Relaxed point defects in Mg2C (Fm-3m)

Each is one defect in a periodic cell, named by the atoms that it adds and removes. Nearby atoms may have rearranged, and its site needn't be the most stable one. Unless it was free, the lattice is the bulk crystal's, which may come from another functional.

One interstitial As atom (AsC20Mg40, charge -3), relaxed in r2SCAN:
61
Lattice="-2.7109 5.4218 8.1328 8.1328 5.4218 2.7109 -8.1328 5.4218 -2.7109" pbc="T T T"
Mg -6.788 6.794 -1.417
Mg -4.093 4.041 -1.293
Mg -4.094 6.777 -1.335
C -2.711 2.71 -0.002
C -5.403 5.423 0.02
C -2.712 8.132 -0.001
Mg -1.331 4.049 1.287
Mg 1.344 4.053 1.293
Mg -6.703 6.751 1.3
Mg -1.327 6.783 1.329
Mg -1.329 9.488 1.334
Mg -4.044 4.062 1.384
Mg 4.036 4.06 1.379
Mg -4.001 6.796 1.378
Mg 1.366 6.791 1.42
Mg 4.043 6.794 1.417
Mg -4.006 9.465 1.378
Mg 1.364 9.473 1.41
C 0.013 2.716 2.381
C -2.688 5.419 2.689
C 2.732 5.421 2.733
As -8.133 8.132 2.709
C -5.094 8.13 2.724
C -0.036 8.134 2.66
C -2.69 10.843 2.69
Mg -1.415 4.08 3.985
Mg 1.418 4.108 4.012
Mg 6.801 6.801 4.005
Mg -1.404 12.147 4.006
Mg -4 6.793 4.054
Mg -1.311 6.803 4.054
Mg 1.368 6.823 4.107
Mg 4.09 6.779 4.093
Mg -1.319 9.434 4.059
Mg -9.565 9.518 4.112
Mg -6.731 9.531 4.132
Mg -4.01 9.473 4.055
Mg 1.363 9.453 4.103
Mg -4.123 12.216 4.074
C 0.007 5.703 5.422
C 2.761 8.136 5.385
C -0.006 10.561 5.42
C -5.443 10.842 5.441
C -3.039 13.556 5.408
C -2.761 8.129 5.457
Mg -4.087 6.779 6.749
Mg -1.36 6.816 6.736
Mg -1.369 9.447 6.738
Mg -4.092 9.484 6.746
Mg 1.321 6.824 6.786
Mg 1.311 9.455 6.785
Mg 4.001 9.475 6.79
Mg -4.127 12.219 6.751
Mg -1.416 12.163 6.837
Mg 1.417 12.176 6.847
C -2.733 10.844 8.109
C 0.036 8.13 8.182
C 2.688 10.845 8.153
C -0.015 13.549 8.46
Mg 3.999 9.467 9.465
C 5.402 10.842 10.821

One interstitial As atom (AsC20Mg40, charge -1), loosely relaxed in r2SCAN:
61
Lattice="-2.7109 5.4218 8.1328 8.1328 5.4218 2.7109 -8.1328 5.4218 -2.7109" pbc="T T T"
Mg -4.007 4.071 -1.331
Mg -4.011 6.774 -1.334
Mg -6.656 6.885 -1.209
C -2.726 2.738 0.025
C -2.728 8.102 0.026
C -5.402 5.42 0.067
C -0.004 5.42 0.081
As 0.008 10.842 0.062
Mg -4.071 4.065 1.399
Mg -1.365 4.095 1.399
Mg 1.315 4.093 1.393
Mg 3.992 4.085 1.36
Mg -1.364 6.748 1.406
Mg 1.318 6.747 1.391
Mg -6.773 6.77 1.444
Mg -4.071 6.776 1.397
Mg 3.994 6.76 1.362
Mg -4.128 9.493 1.358
Mg -1.487 9.376 1.476
Mg 1.478 9.375 1.498
C 2.683 5.421 2.717
C -5.4 8.115 2.747
C -2.753 10.846 2.67
C -0.012 2.723 2.777
C -2.715 5.422 2.751
C -0.012 8.12 2.779
Mg -9.355 9.402 3.969
Mg 1.346 4.072 4.109
Mg -4.058 6.747 4.128
Mg 1.341 6.766 4.106
Mg 4.001 6.769 4.075
Mg -6.683 9.503 4.089
Mg -4.013 9.514 4.082
Mg -1.334 9.515 4.135
Mg -4.013 12.177 4.086
Mg -1.337 12.17 4.135
Mg -1.402 4.095 4.161
Mg -1.409 6.747 4.173
Mg 6.643 6.887 4.185
Mg 1.36 9.491 4.153
C 0.24 5.419 5.437
C -2.699 8.354 5.428
C 0.028 10.844 5.44
C -2.697 13.334 5.433
C 2.734 8.15 5.458
C -5.424 10.845 5.478
C -2.693 5.425 6.094
Mg -4.169 6.869 6.658
Mg -1.216 6.857 6.683
Mg 1.452 6.761 6.797
Mg -4.025 9.534 6.792
Mg -1.367 9.522 6.814
Mg 1.337 9.495 6.819
Mg 4.08 9.523 6.841
Mg -4.028 12.156 6.799
Mg -1.369 12.158 6.813
Mg 1.334 12.191 6.823
C 2.49 10.842 8.126
C 0.001 8.138 8.165
C 0.003 13.545 8.165
Mg 3.962 9.399 9.369

One interstitial As atom (AsC20Mg40, charge -2, atomic moments summing to 0.6 μB), relaxed in r2SCAN:
61
Lattice="-2.7109 5.4218 8.1328 8.1328 5.4218 2.7109 -8.1328 5.4218 -2.7109" pbc="T T T"
Mg -6.787 6.794 -1.433
Mg -4.09 6.776 -1.35
Mg -4.092 4.04 -1.275
C -2.711 2.71 -0.001
C -5.402 5.421 0.019
C -2.711 8.132 -0.001
Mg -1.331 4.047 1.273
Mg 1.348 4.05 1.283
Mg -6.72 6.739 1.267
Mg -1.331 6.781 1.345
Mg -4.043 4.058 1.392
Mg 4.044 4.063 1.361
Mg -4.025 6.777 1.352
Mg 1.366 6.792 1.432
Mg 4.046 6.797 1.43
Mg -4.032 9.482 1.35
Mg -1.335 9.489 1.352
Mg 1.361 9.471 1.422
C 0.009 2.714 2.385
C -2.704 5.433 2.694
C 2.734 5.424 2.732
As -8.133 8.132 2.709
C -5.223 8.13 2.7
C -0.034 8.134 2.67
C -2.705 10.828 2.696
Mg -1.39 4.109 3.962
Mg 1.397 4.133 3.989
Mg 6.799 6.802 3.99
Mg -1.375 12.12 3.98
Mg -4.031 6.783 4.054
Mg -1.323 6.81 4.059
Mg 1.362 6.83 4.114
Mg 4.088 6.781 4.1
Mg -1.326 9.428 4.067
Mg -9.542 9.542 4.139
Mg -4.035 9.483 4.053
Mg 1.362 9.456 4.109
Mg -4.094 12.206 4.075
Mg -6.755 9.55 4.161
C 0.005 5.7 5.42
C -2.775 8.13 5.429
C 2.775 8.135 5.413
C -0.004 10.564 5.422
C -5.428 10.856 5.435
C -2.91 13.556 5.431
Mg -4.085 6.782 6.742
Mg -1.356 6.822 6.727
Mg -1.367 9.448 6.733
Mg -4.093 9.481 6.737
Mg 1.331 6.823 6.78
Mg 1.319 9.441 6.777
Mg 4.027 9.485 6.791
Mg -4.103 12.202 6.777
Mg -1.401 12.149 6.863
Mg 1.385 12.138 6.868
C -2.734 10.842 8.11
C 2.704 10.83 8.147
C 0.034 8.13 8.171
C -0.01 13.55 8.455
Mg 4.026 9.484 9.493
C 5.401 10.844 10.822

One interstitial As atom (AsC20Mg40, atomic moments summing to 0.6 μB), loosely relaxed in r2SCAN:
61
Lattice="-2.7109 5.4218 8.1328 8.1328 5.4218 2.7109 -8.1328 5.4218 -2.7109" pbc="T T T"
Mg -4.006 4.073 -1.334
Mg -6.652 6.899 -1.204
C -2.726 2.739 0.023
C -2.727 8.103 0.024
As 0.014 10.839 0.042
C -5.411 5.421 0.054
C -0.002 5.42 0.076
Mg -4.074 4.062 1.384
Mg -1.367 4.097 1.384
Mg 1.319 4.099 1.393
Mg 4.01 4.078 1.392
Mg -1.366 6.745 1.388
Mg 1.322 6.742 1.392
Mg -6.775 6.77 1.45
Mg -4.073 6.78 1.382
Mg 4.012 6.767 1.394
Mg -4.13 9.496 1.378
Mg -1.491 9.37 1.482
Mg 1.483 9.363 1.505
C -2.727 5.422 2.737
C 2.68 5.421 2.737
C -5.41 8.126 2.749
C -2.735 10.846 2.682
C -0.014 2.724 2.77
C -0.014 8.121 2.77
Mg -9.374 9.34 3.969
Mg -1.407 4.083 4.127
Mg 1.325 4.065 4.104
Mg -4.051 6.762 4.101
Mg -1.413 6.76 4.132
Mg 1.321 6.775 4.102
Mg 4 6.768 4.093
Mg -6.702 9.496 4.098
Mg -4.017 9.514 4.089
Mg -1.332 9.515 4.139
Mg -4.018 12.176 4.091
Mg -1.334 12.17 4.139
Mg 6.639 6.894 4.191
Mg 1.357 9.493 4.16
C 0.134 5.42 5.437
C -2.696 8.359 5.435
C -2.695 13.327 5.439
C 2.723 8.138 5.46
C -5.43 10.844 5.462
C 0.042 10.843 5.464
C -2.692 5.422 6.054
Mg -4.156 6.92 6.665
Mg -1.239 6.921 6.683
Mg 1.432 6.766 6.808
Mg -4.023 9.548 6.79
Mg -1.358 9.541 6.819
Mg 1.356 9.488 6.829
Mg 4.086 9.507 6.815
Mg -4.025 12.139 6.795
Mg -1.36 12.142 6.818
Mg -6.719 12.193 6.796
Mg 1.353 12.197 6.831
C 0.012 8.151 8.169
C 2.586 10.842 8.158
C 0.013 13.533 8.169
Mg 3.974 9.345 9.376

One interstitial As atom (AsC48Mg96, charge +1, atomic moments summing to 1.1 μB), relaxed in r2SCAN:
145
Lattice="5.4218 -10.8437 -5.4218 -5.4218 -5.4218 -10.8437 2.7109 10.8437 -8.1328" pbc="T T T"
C 2.706 -2.679 -21.654
C -0.004 0.008 -21.674
Mg 1.359 -9.49 -20.32
Mg 4.059 -4.069 -20.251
Mg 1.352 -1.35 -20.321
Mg 1.353 -6.769 -20.231
Mg 1.352 -4.072 -20.233
C -0.001 -2.717 -18.952
C 5.417 -2.717 -18.979
C 2.697 0.004 -18.976
C 0.011 2.695 -18.969
C 0.002 -8.126 -18.949
C 2.718 -5.418 -18.923
Mg 1.346 -12.121 -17.613
Mg 1.355 -9.446 -17.611
Mg 1.357 -6.755 -17.561
Mg -1.357 -4.078 -17.608
Mg 1.354 -4.053 -17.563
Mg 4.069 -4.067 -17.573
Mg -1.351 -1.393 -17.616
Mg 4.054 -1.356 -17.627
Mg 1.352 -1.348 -17.616
Mg -1.36 1.281 -17.62
Mg 1.356 1.355 -17.618
Mg -1.239 3.927 -17.472
C 0.005 -10.797 -16.256
C -0.002 -0.006 -16.258
C 2.711 -8.12 -16.248
C -0.001 -5.412 -16.243
C 2.711 -2.707 -16.244
C -2.713 2.682 -16.229
C 0.011 5.422 -16.242
Mg 6.652 -1.511 -15.055
Mg -1.362 -12.108 -14.908
Mg 1.347 -12.121 -14.91
Mg -1.359 -9.44 -14.901
Mg 1.357 -9.445 -14.902
Mg -1.357 -6.753 -14.9
Mg 1.355 -6.754 -14.876
Mg 4.066 -6.781 -14.882
Mg -1.356 -4.055 -14.901
Mg 1.353 -4.059 -14.878
Mg 4.058 -4.08 -14.883
Mg 1.35 -1.354 -14.909
Mg -1.356 -1.349 -14.91
Mg 4.052 -1.337 -14.887
Mg 4.054 1.341 -14.885
Mg -1.356 1.357 -14.904
Mg 1.348 1.357 -14.91
Mg 1.353 4.067 -14.9
Mg -1.363 4.073 -14.828
C 2.708 -10.835 -13.564
C -2.7 -5.419 -13.567
C 2.696 0 -13.552
C 6.051 0.003 -13.554
C 2.697 5.428 -13.552
C 0 -8.118 -13.544
C 2.707 -5.428 -13.535
C 5.408 -2.853 -13.543
C 0.002 -2.709 -13.546
C -2.711 0.007 -13.547
C -0.004 2.71 -13.544
Mg -3.952 -6.917 -12.334
Mg -3.949 -3.924 -12.334
Mg 1.349 -12.194 -12.194
Mg -1.358 -9.489 -12.191
Mg 1.35 -9.486 -12.195
Mg 4.064 -9.489 -12.245
Mg -1.297 -6.77 -12.183
Mg 1.386 -6.777 -12.185
Mg 4.081 -6.783 -12.184
Mg -1.295 -4.067 -12.186
Mg 1.388 -4.065 -12.183
Mg 4.077 -4.084 -12.179
Mg -1.359 -1.35 -12.209
Mg 1.345 -1.356 -12.201
Mg 4.05 -1.344 -12.208
Mg 4.045 1.334 -12.205
Mg -1.361 1.357 -12.204
Mg 1.344 1.355 -12.202
Mg -1.353 4.066 -12.15
Mg 1.351 4.065 -12.195
Mg 4.053 4.077 -12.191
Mg 1.352 6.771 -12.196
Mg 6.65 -1.505 -12.039
Mg 6.648 1.508 -12.041
C 2.718 -8.128 -10.853
C -0.003 -0.001 -10.852
C 2.707 8.103 -10.866
As -5.411 -5.42 -10.836
C 0.025 -5.42 -10.834
C 5.434 -5.439 -10.83
C -2.698 -2.69 -10.842
C 2.72 -2.711 -10.842
C 2.71 2.695 -10.842
C 0 5.404 -10.831
C 5.407 -0.003 -10.694
Mg 4.062 -9.5 -9.578
Mg 1.345 -9.487 -9.495
Mg -1.297 -6.772 -9.484
Mg 1.391 -6.776 -9.479
Mg 4.083 -6.779 -9.481
Mg -1.296 -4.071 -9.486
Mg 1.388 -4.066 -9.479
Mg 4.084 -4.072 -9.476
Mg -1.355 -1.353 -9.509
Mg 1.354 -1.364 -9.505
Mg 4.06 -1.367 -9.47
Mg 1.352 1.327 -9.505
Mg 4.057 1.337 -9.467
Mg -1.356 1.354 -9.508
Mg 1.354 4.014 -9.487
Mg 4.068 4.025 -9.482
Mg 1.351 6.681 -9.473
Mg 4.058 6.703 -9.479
Mg -3.951 -3.924 -9.341
C 2.691 -10.844 -8.271
C 5.423 -8.105 -8.154
C 0.005 -8.132 -8.128
C 2.718 -5.405 -8.132
C 0.003 -2.714 -8.142
C 2.7 -0.011 -8.132
C 0.002 2.695 -8.137
C 2.719 5.375 -8.127
Mg 3.942 -9.335 -6.927
Mg 1.343 -6.762 -6.772
Mg 4.061 -6.685 -6.76
Mg -1.358 -4.068 -6.768
Mg 1.352 -4.066 -6.771
Mg 4.065 -4.021 -6.77
Mg -1.359 -1.359 -6.822
Mg 1.355 -1.363 -6.814
Mg 4.065 -1.339 -6.765
Mg 1.355 1.33 -6.816
Mg 1.36 4.018 -6.773
Mg 1.361 6.686 -6.774
C 0.004 -0.005 -5.462
C 2.69 -7.99 -5.417
C 2.708 -2.698 -5.423
C 2.711 2.699 -5.423
Mg -1.363 -1.352 -4.153
Mg 1.35 -4.067 -4.064
Mg 1.345 -1.351 -4.137
Mg 1.347 1.351 -4.137
Mg 1.362 4.068 -4.062

One interstitial As atom (AsC48Mg96, charge +3), relaxed in r2SCAN:
145
Lattice="5.4218 -10.8437 -5.4218 -5.4218 -5.4218 -10.8437 2.7109 10.8437 -8.1328" pbc="T T T"
Mg 1.341 -9.481 -20.332
Mg 1.35 -6.767 -20.28
Mg 1.352 -4.073 -20.281
Mg 4.055 -4.067 -20.277
Mg 1.347 -1.361 -20.328
C 2.703 -5.415 -18.954
C -0.005 -2.722 -18.979
Mg 1.355 -12.101 -17.609
Mg 1.343 -9.433 -17.63
Mg 1.35 -6.754 -17.595
Mg -1.362 -4.08 -17.64
Mg 1.342 -4.053 -17.597
Mg 4.05 -4.074 -17.594
Mg -1.355 -1.393 -17.63
Mg 1.347 -1.352 -17.626
Mg 4.048 -1.377 -17.645
Mg -1.363 1.284 -17.627
Mg 1.351 1.349 -17.629
Mg -1.225 3.933 -17.513
C -0.008 -10.806 -16.27
C 2.705 -8.118 -16.268
C -0.009 -5.414 -16.263
C 2.699 -2.705 -16.264
C -0.021 -0.007 -16.274
C 5.364 0 -16.287
C -2.719 2.7 -16.266
Mg 6.615 -1.517 -15.028
Mg -1.359 -12.132 -14.914
Mg 1.346 -12.124 -14.917
Mg -1.352 -9.455 -14.914
Mg 1.363 -9.443 -14.921
Mg -1.344 -6.775 -14.939
Mg 1.36 -6.753 -14.902
Mg 4.063 -6.783 -14.906
Mg 1.355 -4.061 -14.898
Mg 4.058 -4.079 -14.902
Mg -1.349 -4.039 -14.938
Mg 1.306 -1.354 -14.925
Mg 3.968 -1.369 -14.893
Mg -1.375 -1.343 -14.922
Mg -1.381 1.363 -14.917
Mg 1.298 1.355 -14.922
Mg 3.965 1.366 -14.895
Mg -1.373 4.075 -14.857
Mg 1.341 4.064 -14.908
C -0.007 -13.538 -13.554
C 2.706 -10.836 -13.571
C 0.005 -8.118 -13.56
C -2.662 -5.421 -13.572
C 2.722 -5.423 -13.554
C -0.01 -2.712 -13.563
C 5.397 -2.741 -13.562
C -2.733 0.011 -13.567
C 2.67 0.001 -13.565
C -0.022 2.714 -13.562
Mg 4.057 -9.481 -12.251
Mg -3.907 -6.937 -12.318
Mg -3.911 -3.905 -12.319
Mg 1.352 -12.193 -12.208
Mg -1.347 -9.493 -12.207
Mg 1.357 -9.488 -12.213
Mg -1.261 -6.785 -12.185
Mg 1.405 -6.775 -12.204
Mg 4.089 -6.779 -12.212
Mg -1.266 -4.051 -12.187
Mg 1.4 -4.068 -12.205
Mg 4.078 -4.072 -12.199
Mg 1.317 -1.357 -12.215
Mg 3.993 -1.355 -12.201
Mg -1.369 -1.343 -12.222
Mg 3.988 1.346 -12.205
Mg -1.382 1.362 -12.213
Mg 1.309 1.355 -12.215
Mg -1.363 4.064 -12.179
Mg 1.347 4.059 -12.205
Mg 4.051 4.062 -12.208
Mg 1.329 6.761 -12.224
Mg 6.639 -1.49 -12.09
Mg 6.635 1.488 -12.092
C -2.685 -8.16 -10.853
C 2.723 -8.138 -10.853
C -2.691 -2.681 -10.86
C 2.711 -2.713 -10.856
C -0.015 -0.002 -10.87
C 2.7 2.696 -10.859
C 2.71 8.082 -10.863
C 2.709 -13.552 -10.849
C 0.004 -10.846 -10.848
C 0.031 -5.42 -10.849
C 5.428 -5.435 -10.848
C 5.402 -0.003 -10.848
C 0 5.413 -10.843
Mg 4.07 -9.5 -9.564
Mg 1.341 -9.47 -9.517
Mg -1.294 -6.772 -9.493
Mg 1.382 -6.772 -9.493
Mg 4.057 -6.768 -9.517
Mg -1.289 -4.069 -9.496
Mg 1.39 -4.059 -9.502
Mg 4.078 -4.064 -9.493
Mg 1.352 -1.36 -9.52
Mg 4.058 -1.366 -9.496
Mg -1.356 -1.349 -9.523
Mg 1.35 1.328 -9.521
Mg 4.059 1.333 -9.497
Mg -1.355 1.356 -9.52
Mg 1.351 4.013 -9.505
Mg 4.059 4.015 -9.499
Mg 1.341 6.678 -9.471
Mg 4.077 6.682 -9.473
Mg -3.935 -3.926 -9.381
C 5.415 -8.086 -8.153
C 0.004 -2.711 -8.152
C 2.707 -0.009 -8.152
C -0.006 -8.134 -8.139
C -2.701 -5.418 -8.134
C 2.719 -5.415 -8.141
C 5.416 -2.695 -8.135
C 0 2.694 -8.15
C 2.709 5.384 -8.142
Mg 3.897 -9.33 -6.898
Mg 1.34 -6.768 -6.785
Mg 4.047 -6.683 -6.76
Mg -1.356 -4.065 -6.788
Mg 1.347 -4.066 -6.792
Mg 4.059 -4.016 -6.785
Mg -1.366 -1.364 -6.829
Mg 1.363 -1.37 -6.83
Mg 4.064 -1.336 -6.793
Mg 1.36 1.341 -6.833
Mg 1.357 4.024 -6.796
Mg 1.367 6.705 -6.778
C -0.01 -0.006 -5.48
C 2.677 -8.104 -5.435
C -0.009 -5.413 -5.431
C 2.703 -2.697 -5.431
C 2.699 2.697 -5.435
Mg 1.37 -4.077 -4.097
Mg -1.353 -1.35 -4.141
Mg 1.344 -1.348 -4.137
Mg 1.343 1.346 -4.14
Mg 1.37 4.078 -4.097
C 2.707 -5.421 -2.718
C -0.005 0.001 -2.511
As 0 0.004 -0.057

One interstitial As atom (AsC48Mg96, charge +2, atomic moments summing to 0.6 μB), loosely relaxed in r2SCAN:
145
Lattice="5.4218 -10.8437 -5.4218 -5.4218 -5.4218 -10.8437 2.7109 10.8437 -8.1328" pbc="T T T"
Mg 1.349 -9.478 -20.346
Mg 1.354 -6.767 -20.28
Mg 1.357 -4.07 -20.279
Mg 4.054 -4.063 -20.278
Mg 1.352 -1.359 -20.346
C 2.705 -5.414 -18.961
C 0.001 -2.725 -18.98
Mg 4.067 -1.381 -17.653
Mg 1.328 -12.059 -17.638
Mg 1.339 -9.404 -17.633
Mg 1.352 -6.732 -17.592
Mg -1.366 -4.074 -17.635
Mg 4.057 -4.083 -17.594
Mg 1.343 -4.038 -17.595
Mg -1.348 -1.393 -17.628
Mg 1.362 -1.338 -17.635
Mg -1.352 1.276 -17.644
Mg 1.365 1.357 -17.626
Mg -1.221 3.927 -17.518
C -0.008 -10.783 -16.268
C 2.699 -8.111 -16.267
C -0.011 -5.406 -16.26
C 2.704 -2.705 -16.266
C -0.011 -0.004 -16.277
C 5.376 -0.002 -16.288
C -2.713 2.704 -16.273
Mg 6.641 -1.582 -15.045
Mg -1.354 -12.123 -14.931
Mg 1.348 -12.109 -14.932
Mg -1.354 -9.449 -14.915
Mg 1.357 -9.433 -14.923
Mg -1.36 -6.765 -14.933
Mg 4.055 -6.783 -14.903
Mg 1.348 -6.746 -14.895
Mg 1.354 -4.056 -14.89
Mg 4.065 -4.081 -14.902
Mg -1.358 -4.027 -14.932
Mg 1.312 -1.353 -14.929
Mg 3.981 -1.364 -14.902
Mg -1.378 -1.328 -14.921
Mg -1.373 1.375 -14.924
Mg 1.311 1.354 -14.921
Mg 3.983 1.356 -14.9
Mg -1.366 4.081 -14.857
Mg 1.351 4.063 -14.91
C -0.003 -13.54 -13.561
C 2.704 -10.835 -13.571
C -0.001 -8.111 -13.556
C -2.668 -5.418 -13.56
C 2.718 -5.42 -13.55
C -0.012 -2.707 -13.561
C 5.397 -2.747 -13.568
C -2.719 0.031 -13.571
C 2.676 -0.001 -13.564
C -0.015 2.713 -13.564
Mg -3.927 -6.992 -12.332
Mg -3.931 -3.847 -12.334
Mg 1.362 -12.194 -12.22
Mg -1.355 -9.493 -12.209
Mg 1.357 -9.49 -12.217
Mg 4.062 -9.486 -12.235
Mg -1.269 -6.777 -12.185
Mg 1.405 -6.779 -12.202
Mg 4.096 -6.779 -12.207
Mg -1.273 -4.057 -12.186
Mg 1.403 -4.07 -12.196
Mg 4.089 -4.073 -12.197
Mg 1.303 -1.359 -12.213
Mg 3.983 -1.357 -12.206
Mg -1.385 -1.344 -12.218
Mg 3.98 1.342 -12.205
Mg -1.389 1.358 -12.219
Mg 1.304 1.352 -12.209
Mg -1.36 4.055 -12.173
Mg 1.35 4.057 -12.206
Mg 4.057 4.056 -12.208
Mg 1.346 6.752 -12.219
Mg 6.634 -1.502 -12.099
Mg 6.633 1.496 -12.099
C -2.684 -8.167 -10.853
C 5.433 -5.422 -10.864
C -2.694 -2.673 -10.858
C 2.711 -2.714 -10.853
C -0.018 -0.004 -10.864
C 5.405 -0.006 -10.853
C 2.7 2.685 -10.854
C 2.709 7.965 -10.865
C 0.012 -10.844 -10.85
C 2.727 -8.134 -10.849
C 0.029 -5.419 -10.845
C -0.013 5.392 -10.846
Mg 1.36 -9.468 -9.52
Mg 4.094 -9.506 -9.533
Mg -1.282 -6.769 -9.493
Mg 1.396 -6.766 -9.492
Mg 4.078 -6.766 -9.51
Mg -1.281 -4.069 -9.489
Mg 1.391 -4.062 -9.491
Mg 4.081 -4.072 -9.493
Mg 1.35 -1.37 -9.512
Mg 4.06 -1.379 -9.495
Mg -1.358 -1.35 -9.511
Mg 1.352 1.311 -9.509
Mg 4.062 1.315 -9.495
Mg -1.358 1.356 -9.514
Mg 1.342 3.983 -9.499
Mg 4.061 3.99 -9.494
Mg 1.362 6.631 -9.505
Mg 4.056 6.641 -9.505
Mg -3.934 -3.917 -9.388
C 5.418 -7.969 -8.152
C 0.004 -8.139 -8.144
C -2.701 -5.42 -8.139
C 2.71 -5.396 -8.143
C 0.001 -2.711 -8.147
C 5.417 -2.687 -8.138
C 2.709 -0.014 -8.149
C 0 2.687 -8.146
C 2.714 5.362 -8.137
Mg 3.925 -9.267 -6.915
Mg 1.345 -6.772 -6.788
Mg 4.063 -6.638 -6.79
Mg -1.361 -4.062 -6.783
Mg 1.34 -4.073 -6.789
Mg 4.051 -3.99 -6.781
Mg -1.354 -1.353 -6.809
Mg 1.357 -1.372 -6.807
Mg 4.063 -1.321 -6.791
Mg 1.35 1.326 -6.809
Mg 1.367 4.014 -6.791
Mg 1.371 6.694 -6.799
C -0.004 -0.007 -5.458
C 2.68 -8.101 -5.437
C -0.01 -5.431 -5.445
C -2.711 -2.714 -5.427
C 2.701 -2.692 -5.426
C 2.703 2.698 -5.428
Mg 1.357 -4.085 -4.091
Mg -1.328 -1.35 -4.11
Mg 1.326 -1.345 -4.105
Mg 1.328 1.342 -4.105
Mg 1.36 4.083 -4.088
C 2.72 -5.439 -2.722
C -0.014 -0.004 -2.185
As -0.001 0.003 -0.076
